Relaxed structures: amorphous Si45B32Al23 oxide

A learned potential made each cell by melting and quenching, and DFT then relaxed it at 0 K.

A cell of the glass, with its volume free (Al8B12O64Si17), relaxed in r2SCAN+rVV10:
101
Lattice="11.328 0 0 0 11.328 0 0 0 11.328" pbc="T T T"
Al 2.187 3.596 0.065
O 3.482 5.938 0.18
Si 0.892 10.495 0.171
Si 10.781 1.872 0.294
O 2.384 11.131 0.278
O 7.824 0.408 0.428
Si 9.362 6.44 0.384
Al 8.168 2.119 0.746
O 0.629 2.92 0.673
O 10.254 7.483 1.148
O 8.346 5.682 1.405
O 0.466 9.765 1.484
Si 2.772 6.075 1.641
O 9.949 1.647 1.701
O 2.179 4.484 1.685
O 1.669 7.172 1.735
O 7.581 3.227 1.893
Al 0.226 8.117 2.037
Al 0.691 3.692 2.353
Si 7.775 4.697 2.518
O 3.913 6.263 2.758
O 10.962 4.863 2.936
B 10.593 1.53 2.97
O 6.376 5.326 3.058
O 0.405 2.197 3.209
O 9.936 0.743 3.839
O 8.757 4.659 3.814
Si 4.976 5.588 3.758
O 11.268 8.234 3.761
B 10.072 5.002 3.957
O 5.824 1.89 4.131
O 4.353 4.163 4.206
O 2.442 10.63 4.511
O 6.016 10.877 4.504
B 6.566 0.844 4.6
O 3.208 1.902 4.67
Si 4.619 2.721 4.833
B 0.634 8.528 4.83
B 2.863 9.352 4.764
O 2.066 8.311 4.865
O 4.321 9.206 4.978
O 5.071 6.578 5.052
O 7.76 0.965 5.184
O 10.529 5.465 5.169
B 4.968 10.518 5.22
Si 9.366 1.074 5.304
Si 2.848 0.561 5.474
O 8.776 6.985 5.808
O 9.808 2.504 5.855
Si 5.15 7.914 5.916
B 9.906 6.332 6.04
O 0.128 9.073 5.99
O 4.276 11.317 6.086
O 6.549 8.588 6.167
O 9.966 11.283 6.304
O 5.079 2.822 6.371
O 1.739 0.8 6.591
Si 10.435 9.887 6.918
Al 7.988 7.965 7.013
O 4.197 7.881 7.216
O 10.6 6.49 7.252
Al 10.019 2.817 7.52
B 4.583 3.272 7.568
O 3.223 3.534 7.644
O 9.223 9.113 7.553
O 1.341 5.415 7.652
B 11.316 5.446 7.737
Si 1.045 0.78 8.043
O 0.296 10.509 8.119
O 2.347 9.354 8.231
O 11.228 1.814 8.251
O 10.569 4.373 8.267
O 7.261 7 8.264
O 8.584 2.895 8.478
Si 2.491 4.684 8.54
Si 3.874 8.819 8.496
O 4.986 9.989 8.539
O 5.427 3.403 8.598
O 3.677 5.717 8.913
B 1.233 9.684 8.91
O 2.17 0.764 9.191
Al 7.018 3.232 9.175
B 5.419 10.913 9.453
O 6.739 11.183 9.632
Si 7.286 6.411 9.737
Al 9.483 4.18 9.758
O 7.735 4.793 9.751
O 1.773 4.186 9.867
O 3.88 8.066 9.919
O 4.545 0.271 10.229
Si 4.234 6.506 10.198
O 0.925 9.485 10.188
O 5.807 6.351 10.401
B 7.148 0.715 10.637
Si 3.09 0.83 10.574
O 6.974 2.128 10.556
O 8.331 7.193 10.67
O 10.181 5.342 10.84
O 9.574 2.668 10.882
O 11.272 0.463 11.059
O 3.249 2.276 11.215

A cell of the glass, with its volume free (Al9B11O62Si16), relaxed in r2SCAN+rVV10:
98
Lattice="10.9978 0 0 0 10.9978 0 0 0 10.9978" pbc="T T T"
Si 9.494 7.616 0.376
O 0.062 7.874 0.357
O 6.367 8.871 0.468
O 8.684 8.949 0.675
Si 3.5 3.413 0.752
O 3.941 5.01 0.833
Si 1.181 8.948 0.841
O 10.832 5.007 0.855
O 4.792 2.489 0.972
Si 10.545 0.508 1.082
O 0.528 1.814 1.191
B 7.425 9.206 1.182
O 3.952 9.87 1.219
Al 5.066 6.31 1.406
O 0.454 10.22 1.499
O 6.719 1.354 1.646
O 6.672 5.785 1.745
O 9.254 6.602 1.71
B 10.577 5.821 1.846
B 5.659 2.097 1.933
O 2.372 3.08 1.869
O 2.073 8.251 1.989
O 9.338 0.615 2.119
B 1.294 2.291 2.194
Si 3.558 8.792 2.395
O 4.545 7.53 2.474
O 7.301 9.744 2.465
Al 7.75 0.51 2.715
Si 7.904 6.075 2.693
O 0.27 6.19 2.912
O 5.378 2.525 3.238
O 8.556 4.727 3.24
O 0.911 1.992 3.509
O 7.681 7.229 3.747
O 3.451 9.582 3.81
B 9.34 3.94 4.037
Al 7.099 8.806 4.055
O 6.786 0.91 4.344
O 8.974 2.681 4.327
B 5.877 2.023 4.377
Si 0.372 5.789 4.478
O 10.517 4.406 4.579
B 1.22 1.451 4.702
O 1.925 5.453 4.735
O 5.572 9.091 4.751
B 4.367 9.674 4.841
O 8.102 9.872 5.01
O 2.461 1.246 5.133
O 3.655 4.006 5.35
O 10.714 6.937 5.385
O 0.128 1.08 5.645
O 5.553 2.518 5.59
B 2.586 4.794 5.742
Si 7.379 0.073 5.775
Al 9.652 2.172 5.848
O 4.045 10.415 5.95
B 4.696 3.511 6.066
O 10.95 9.422 6.206
Si 3.044 0.534 6.506
O 8.441 1.098 6.452
Si 10.829 7.87 6.726
Si 0.269 10.824 6.905
O 6.384 0.015 7.023
O 9.879 3.364 7.046
O 2.147 4.877 7.015
O 5.05 4.071 7.256
O 1.817 10.813 7.277
O 3.519 1.683 7.499
O 1.198 7.363 7.465
O 9.535 7.866 7.657
O 8.253 5.439 7.79
O 7.453 3.051 7.967
O 10.377 0.262 8.145
Al 7.131 1.182 8.113
Si 8.855 3.985 8.094
Si 1.744 5.981 8.171
Si 5.968 3.567 8.491
Al 8.335 6.997 8.521
O 5.617 2.015 8.959
O 3.084 6.191 9.018
O 6.896 7.843 9.017
O 0.567 5.396 9.068
Al 3.831 1.841 9.208
B 9.596 0.414 9.307
O 8.273 0.602 9.25
O 9.33 3.826 9.618
O 5.767 4.647 9.615
O 4.626 9.274 9.658
Al 4.227 5.398 9.994
O 3.292 3.335 10.112
O 9.178 6.623 10.136
Si 5.775 8.218 10.078
O 3.399 0.541 10.207
Al 10.341 5.079 10.181
O 10.25 0.335 10.503
O 2.078 9.284 10.538
Si 3.537 10.022 10.63
O 5.034 6.896 10.712

A cell of the glass, with its volume free (Al9B11O62Si16), relaxed in r2SCAN+rVV10:
98
Lattice="11.2642 0 0 0 11.2642 0 0 0 11.2642" pbc="T T T"
O 10.187 6.124 0.164
O 4.7 1.749 0.487
Si 6.263 2.269 0.584
B 10.035 4.823 0.614
O 11.109 4.009 0.71
Si 1.437 4.379 0.697
O 7.284 8.453 0.766
Si 3.563 9.928 0.846
O 8.803 4.333 0.935
O 2.173 2.983 1.081
O 2.209 9.174 1.334
O 7.039 1.119 1.437
O 6.295 3.687 1.367
O 7.018 6.216 1.479
Si 7.482 4.711 1.769
B 7.102 7.551 1.763
O 1.742 5.443 1.886
O 4.375 10.435 2.129
B 2.385 2.46 2.3
O 2.437 1.058 2.392
Si 1.743 8.855 2.865
Si 6.884 0.846 3.039
O 0.784 7.579 2.961
Si 0.893 5.997 3.127
O 6.985 7.955 3.06
Al 3.988 0.445 3.226
O 10.694 5.359 3.344
O 7.782 4.479 3.355
O 5.428 1.309 3.546
O 2.551 3.145 3.454
O 0.941 10.076 3.472
O 7.228 10.588 3.467
O 8.003 1.788 3.747
Al 1.398 0.405 3.753
O 3.054 8.546 3.775
Si 6.771 9.182 4.086
O 0.076 1.355 4.203
Si 8.126 3.261 4.331
B 4.177 8.292 4.457
O 5.199 9.209 4.522
O 1.532 5.498 4.604
O 2.932 0.443 4.696
O 9.68 3.352 4.852
Al 2.221 3.897 4.943
Al 10.871 4.847 5.008
O 4.241 7.082 5.125
Si 10.788 2.197 5.417
O 7.652 8.854 5.438
O 7.165 3.417 5.623
O 0.634 3.428 5.659
B 5.233 6.432 5.781
O 6.536 6.78 5.783
O 3.501 3.164 6.043
B 7.512 7.688 6.132
Al 3.222 1.26 6.22
O 10.053 5.681 6.228
O 4.888 5.291 6.459
O 10.105 1.434 6.612
O 4.67 0.699 6.865
B 7.105 3.84 6.883
O 11.055 9.981 6.962
O 1.799 1.164 7.141
Si 4.449 3.946 7.179
O 8.332 7.344 7.168
B 0.698 9.195 7.285
Si 9.034 5.885 7.417
O 7.887 4.693 7.535
O 5.971 3.235 7.6
O 1.617 8.372 7.59
Al 10.368 0.187 7.808
O 1.682 5.762 8.055
Al 4.994 11.038 8.233
B 1.149 1.61 8.298
O 6.728 0.409 8.406
O 3.788 3.982 8.595
O 4.588 9.443 8.587
O 8.968 10.874 8.581
O 1.259 2.884 8.719
O 9.78 5.841 8.838
Si 1.739 7.163 8.803
O 0.303 0.725 8.899
Al 6.071 1.991 8.941
Al 2.102 4.324 8.987
B 7.721 10.825 8.974
O 3.214 7.43 9.444
O 4.571 1.088 9.473
O 0.375 7.514 9.673
Si 4.568 8.312 9.735
O 6.086 7.623 9.767
O 7.208 9.953 9.901
Si 10.15 6.892 10.013
O 8.898 7.935 10.03
O 6.848 2.471 10.365
Si 7.394 8.423 10.411
O 1.962 4.942 10.587
B 4.146 0.935 10.804
O 3.293 11.182 11.077
O 4.432 8.878 11.244
